Relaxed point defects in Cd7Mg5Sn12As24 (C2)

Each is one defect in a periodic cell, named by the atoms that it adds and removes. Nearby atoms may have rearranged, and its site needn't be the most stable one. Unless it was free, the lattice is the bulk crystal's, which may come from another functional.

Sn in place of one Mg atom (As96Cd28Mg19Sn49, charge +2), relaxed in r2SCAN:
192
Lattice="-3.871 11.9794 11.6109 -3.871 -11.9794 11.6109 15.4822 0 11.6088" pbc="T T T"
Sn 1.91 -0.071 3.883
As 0.036 1.482 4.846
As 2.923 -1.491 5.822
Mg -1.93 0.001 5.792
Sn -1.931 5.985 5.805
Cd 0.938 -3.009 6.782
As 5.804 1.483 6.82
Sn 0.97 2.986 6.786
As -1.005 -1.475 7.743
As -0.941 4.506 7.729
Mg 3.869 -0.003 7.76
As 1.953 -4.51 8.729
Cd 6.752 -2.981 8.697
As 1.924 1.463 8.684
Sn 6.781 3.007 8.73
Mg -0.004 -5.973 9.651
As 4.81 -1.475 9.689
Sn -0.009 -0.009 9.673
Mg 9.667 -0.012 9.66
As 4.824 4.479 9.657
Mg 0 5.972 9.676
As -1.942 -4.51 10.609
Sn 2.898 -2.986 10.64
As -1.919 1.505 10.638
As 7.736 1.47 10.617
As -1.942 7.456 10.607
Cd 2.88 2.966 10.656
As 0.949 -7.431 11.613
Sn -3.862 -5.99 11.605
Cd 5.805 -5.98 11.611
As 0.988 -1.476 11.6
As 10.607 -1.478 11.613
Sn 5.808 -0.001 11.615
Cd 15.448 -0.002 11.597
As 0.934 4.499 11.619
Cd 5.835 5.966 11.604
Sn -0.963 -8.951 12.518
As 3.853 -4.471 12.578
Cd -0.954 -3.004 12.562
Sn 8.703 -2.995 12.581
As 3.88 1.471 12.608
As 13.513 1.505 12.58
Sn -0.977 2.983 12.58
Cd 8.738 2.973 12.569
As 3.854 7.454 12.586
Cd -1.022 8.91 12.618
As -2.867 -7.48 13.543
Sn 1.935 -5.955 13.548
As 6.799 -1.476 13.538
Mg 1.935 -0.005 13.544
Sn 11.6 -0.009 13.543
As -2.883 4.502 13.536
Sn 1.935 5.944 13.55
As -2.905 -1.506 13.565
As 6.779 4.471 13.569
As -2.935 10.465 13.554
As -0.021 -10.462 14.523
Cd -4.838 -8.971 14.524
As 0 -4.505 14.543
As 9.659 -4.525 14.481
Sn -4.835 -2.998 14.514
Cd 4.851 -2.973 14.538
Sn 14.484 -3.014 14.52
As -0.012 1.468 14.485
As 9.683 1.471 14.544
Cd -4.839 3.006 14.531
Sn 4.845 2.981 14.515
As 0.001 7.422 14.538
Sn 4.833 -8.953 14.573
As 2.922 -7.434 15.478
Mg -1.937 -5.983 15.477
Sn 7.734 -5.992 15.49
As 2.873 -1.476 15.49
As 12.592 -1.482 15.471
Sn -1.937 -0.004 15.481
Mg 7.739 -0.001 15.481
As 2.932 4.492 15.477
As 12.551 4.509 15.494
Mg -1.963 5.969 15.484
Sn 7.745 5.978 15.482
As 2.908 10.455 15.5
As -3.879 -4.517 16.426
Sn 0.966 -2.989 16.448
Cd 10.632 -3.004 16.441
As 5.801 1.474 16.429
Cd 0.968 2.978 16.439
As -3.886 7.462 16.425
Sn 0.904 8.943 16.447
Cd 1.015 -8.931 16.516
As 5.812 -4.509 16.481
As -3.869 1.469 16.472
Sn 10.64 2.991 16.45
As 5.81 7.459 16.484
Sn 3.88 -11.915 17.439
As -1.009 -7.468 17.416
As 8.733 -7.472 17.411
Mg 3.879 -5.974 17.436
Sn 13.536 -5.989 17.413
As -0.948 -1.483 17.408
As 8.681 -1.48 17.415
Mg -5.796 -0.015 17.428
Sn 3.88 -0.007 17.412
As -0.986 4.504 17.411
As 8.731 4.509 17.416
Mg 3.872 5.972 17.411
As 1.937 7.467 18.35
Cd 6.787 -8.972 18.411
As 1.919 -4.511 18.357
As 11.614 -4.514 18.401
Cd -2.897 -3.001 18.372
Sn 6.782 -2.994 18.388
As 1.946 1.465 18.399
As 11.605 1.473 18.354
Sn -2.913 3.006 18.358
Cd 6.775 2.989 18.385
As 11.625 7.464 18.405
Sn 6.785 8.984 18.378
Sn 0.004 -5.995 19.347
Mg 9.682 -5.991 19.349
As 4.871 -1.472 19.344
Mg 0.011 -0.009 19.328
Sn 9.676 -0.007 19.343
As -4.813 4.513 19.337
Sn -0.006 5.983 19.339
Mg 9.68 5.991 19.348
As 4.843 10.489 19.307
As 4.81 -7.468 19.363
As -4.849 -1.496 19.391
As 4.806 4.501 19.358
As 7.747 -10.514 20.348
Cd 12.556 -8.958 20.273
As -1.937 -4.512 20.349
As 7.739 -4.519 20.291
Cd 2.921 -2.993 20.289
Sn 12.569 -2.996 20.308
As -1.935 1.47 20.26
As 7.747 1.471 20.344
Sn 2.898 2.981 20.302
Cd 12.563 3.008 20.296
As 7.725 7.458 20.287
Sn 12.566 8.979 20.32
As 10.614 -7.469 21.297
Sn 5.819 -5.993 21.283
As 0.941 -1.491 21.279
As 10.64 -1.507 21.263
Mg 5.801 0.001 21.296
Sn -3.883 0.057 21.26
As 0.978 4.484 21.264
As 10.611 4.514 21.292
Sn 5.8 5.98 21.281
As 10.628 10.465 21.259
As -5.81 1.509 22.249
As 3.831 1.48 22.246
Cd -1.036 3.027 22.184
Sn 8.705 2.99 22.249
As 3.89 7.496 22.249
Sn 8.703 -8.985 22.251
As 3.9 -4.487 22.253
Sn -0.911 -3.04 22.256
Cd 8.699 -3.017 22.262
Cd 8.675 8.963 22.261
As 6.799 -7.467 23.211
As -2.916 -1.526 23.202
As 6.757 -1.476 23.233
Sn 1.962 -0.072 23.213
Cd 11.609 0 23.217
As 6.792 4.508 23.207
Sn 11.607 5.977 23.223
As 9.693 -4.523 24.22
Sn 4.87 -3.012 24.186
As 0.016 1.515 24.178
As 9.651 1.505 24.189
Cd 4.865 2.975 24.188
As 9.678 7.457 24.209
Mg 7.75 -5.999 25.156
As 2.958 -1.486 25.161
Sn -1.938 -0.004 25.156
Sn 7.748 -0.007 25.164
As 2.892 4.472 25.17
Mg 7.733 5.979 25.152
As 5.802 -4.524 26.105
Cd 1.047 -3.036 26.093
As 5.82 1.472 26.155
As 8.741 -1.484 27.089
Mg 3.891 0.003 27.099
As 8.676 4.513 27.101
As 1.945 1.485 28.041
Cd 6.783 -3 28.055
Sn 6.773 2.994 28.058
As 4.818 -1.483 29.027
As 7.736 1.466 29.96
Sn 5.805 0.001 30.953

Mg in place of one Sn atom (As96Cd28Mg21Sn47, charge -2), relaxed in r2SCAN:
192
Lattice="-3.871 11.9794 11.6109 -3.871 -11.9794 11.6109 15.4822 0 11.6088" pbc="T T T"
Sn -0.967 -2.994 2.901
Cd -0.951 3.01 2.933
Sn 1.921 0.004 3.87
As -0.018 1.451 4.869
Sn -1.933 -5.987 5.807
As 2.924 -1.469 5.804
Sn 7.715 0.023 5.82
Sn 1.009 3.026 6.708
Cd 0.969 -2.99 6.774
As 5.813 1.515 6.803
As -1 -1.48 7.749
Mg 3.874 0.033 7.737
As -0.924 4.505 7.727
As 1.948 -4.509 8.738
Sn -2.902 -2.996 8.711
Cd 6.76 -2.972 8.686
As 1.925 1.51 8.667
Cd -2.889 3.023 8.687
Sn 6.728 3.018 8.768
As 4.832 4.528 9.588
Mg 0.003 -5.991 9.68
As 4.81 -1.463 9.683
Sn 0.024 0.019 9.653
Mg 9.688 -0.016 9.674
Mg 0.03 6.027 9.658
As -1.945 -4.512 10.62
As -1.906 1.506 10.642
As 7.758 1.451 10.613
Cd 2.983 3.013 10.626
As -1.95 7.46 10.614
Sn 2.909 -2.985 10.65
As 0.935 -7.46 11.632
Cd 5.8 -5.99 11.615
As 0.985 -1.469 11.59
As 10.627 -1.483 11.625
Cd -3.859 0.002 11.615
Sn 5.822 0.004 11.616
As 0.961 4.504 11.598
Cd 5.772 5.928 11.565
Sn -3.87 5.994 11.615
Sn -0.973 -8.982 12.591
As 3.84 -4.485 12.589
Cd -0.94 -3.013 12.585
Sn 8.71 -2.991 12.583
As 3.886 1.467 12.608
As 13.522 1.515 12.579
Sn -0.946 3.005 12.571
Cd 8.718 2.98 12.561
As 3.848 7.506 12.558
Cd -0.937 8.971 12.556
As -2.885 -7.455 13.533
As 6.8 -1.485 13.544
Mg 1.936 0.008 13.534
Sn 11.611 0.004 13.549
As -2.873 4.51 13.533
Sn 1.949 5.988 13.523
Sn 1.919 -5.989 13.575
As -2.903 -1.503 13.575
As 6.775 4.496 13.572
As -2.902 10.465 13.56
As -0.015 -10.511 14.49
Sn 4.814 -8.976 14.526
As 9.674 -4.523 14.479
Sn -4.824 -3.008 14.534
Cd 4.834 -2.973 14.547
As -0.012 1.474 14.485
As 9.685 1.483 14.544
Cd -4.82 3.006 14.536
Sn 4.846 2.991 14.509
As 0.012 7.457 14.536
As 0.008 -4.498 14.562
As 2.906 -7.476 15.497
Mg -1.917 -6.026 15.506
Sn 7.742 -5.985 15.484
As 12.595 -1.49 15.466
As 2.868 -1.445 15.473
Sn -1.912 -0.023 15.509
Mg 7.742 0.003 15.48
As 2.933 4.512 15.462
As 12.555 4.527 15.495
Mg -1.933 5.988 15.476
Sn 7.746 5.981 15.493
As 2.876 10.51 15.498
As -3.854 -4.5 16.448
Cd 10.638 -3.004 16.441
As 5.806 1.485 16.428
Cd 0.98 2.989 16.438
As -3.878 7.467 16.424
Sn 0.956 8.993 16.438
Cd 0.868 -8.944 16.468
As 5.819 -4.517 16.477
Sn 1.029 -3.019 16.494
As -3.853 1.468 16.476
Sn 10.653 3 16.45
As 5.813 7.467 16.469
As 8.721 -7.471 17.412
As -1.014 -7.422 17.447
Sn -5.778 -5.985 17.429
Mg 3.843 -5.948 17.433
As -0.938 -1.517 17.416
As 8.683 -1.481 17.416
Sn 3.88 -0.002 17.405
Mg 13.537 -0.018 17.411
As -0.992 4.504 17.416
As 8.745 4.513 17.427
Mg 3.869 5.986 17.407
As 1.906 -4.55 18.342
Cd 6.741 -8.973 18.388
As 11.618 -4.513 18.407
Sn 6.766 -2.989 18.387
As 1.941 1.465 18.403
As 11.609 1.477 18.361
Sn -2.899 2.985 18.39
Cd 6.777 2.997 18.386
As 1.924 7.47 18.35
As 11.63 7.469 18.402
Sn 6.767 8.987 18.377
Cd -2.89 -3.027 18.485
Mg -0.009 -5.963 19.328
Mg 9.666 -5.983 19.344
As 4.873 -1.456 19.347
Mg 0.003 -0.031 19.349
Sn 9.679 -0.001 19.341
As -4.811 4.513 19.342
Sn -0.001 5.987 19.344
As 4.864 10.506 19.337
As 4.784 -7.477 19.363
As -4.879 -1.457 19.355
As 4.804 4.509 19.358
Mg 9.694 5.998 19.354
Cd 2.877 -3.009 20.207
As 7.744 -10.5 20.337
Cd 12.562 -8.966 20.297
As 7.721 -4.517 20.292
Sn -6.768 -2.992 20.314
As -1.942 1.461 20.293
As 7.755 1.479 20.347
Sn 2.895 2.982 20.312
As 7.732 7.462 20.284
As -1.905 -4.552 20.362
As 10.601 -7.462 21.284
Sn 5.773 -5.986 21.272
As 0.928 -1.51 21.295
As 10.639 -1.505 21.265
Sn -3.879 -0.006 21.296
Mg 5.809 0.008 21.289
As 0.959 4.478 21.264
As 10.621 4.514 21.298
Sn 5.803 5.988 21.279
As 10.638 10.469 21.261
As 3.858 -4.476 22.238
Sn -1.033 -3.022 22.21
As 3.848 1.468 22.227
Sn 8.693 -8.978 22.251
Cd 8.681 -3.011 22.261
As -5.791 1.517 22.254
Cd -1.002 2.975 22.268
Sn 8.712 2.999 22.252
As 3.89 7.498 22.254
Cd 8.693 8.961 22.261
Cd 11.609 -11.977 23.218
As 6.787 -7.453 23.205
Sn 11.606 -5.994 23.213
As -2.877 -1.45 23.231
As 6.737 -1.474 23.234
Sn 1.91 -0.021 23.201
As 6.79 4.508 23.207
As 9.687 -4.509 24.218
Sn 4.818 -3.005 24.173
As 0.007 1.478 24.222
As 9.652 1.506 24.192
Cd 4.842 2.975 24.177
As 9.679 7.459 24.223
As 2.924 -1.472 25.142
Mg 7.739 -5.988 25.154
Mg -1.939 0.007 25.165
Sn 7.737 -0.007 25.16
As 2.895 4.482 25.186
Mg 7.741 5.976 25.153
As 5.79 -4.511 26.095
Cd 0.963 -2.986 26.122
As 5.807 1.473 26.153
As 8.737 -1.481 27.082
Mg 3.852 0.003 27.086
As 8.68 4.509 27.105
As 1.915 1.477 28.036
Cd 6.774 -2.998 28.053
Sn 6.761 2.997 28.061
As 4.808 -1.476 29.023
Mg 9.672 0.006 29.02
As 7.726 1.478 29.964
Sn 5.8 -0.002 30.957
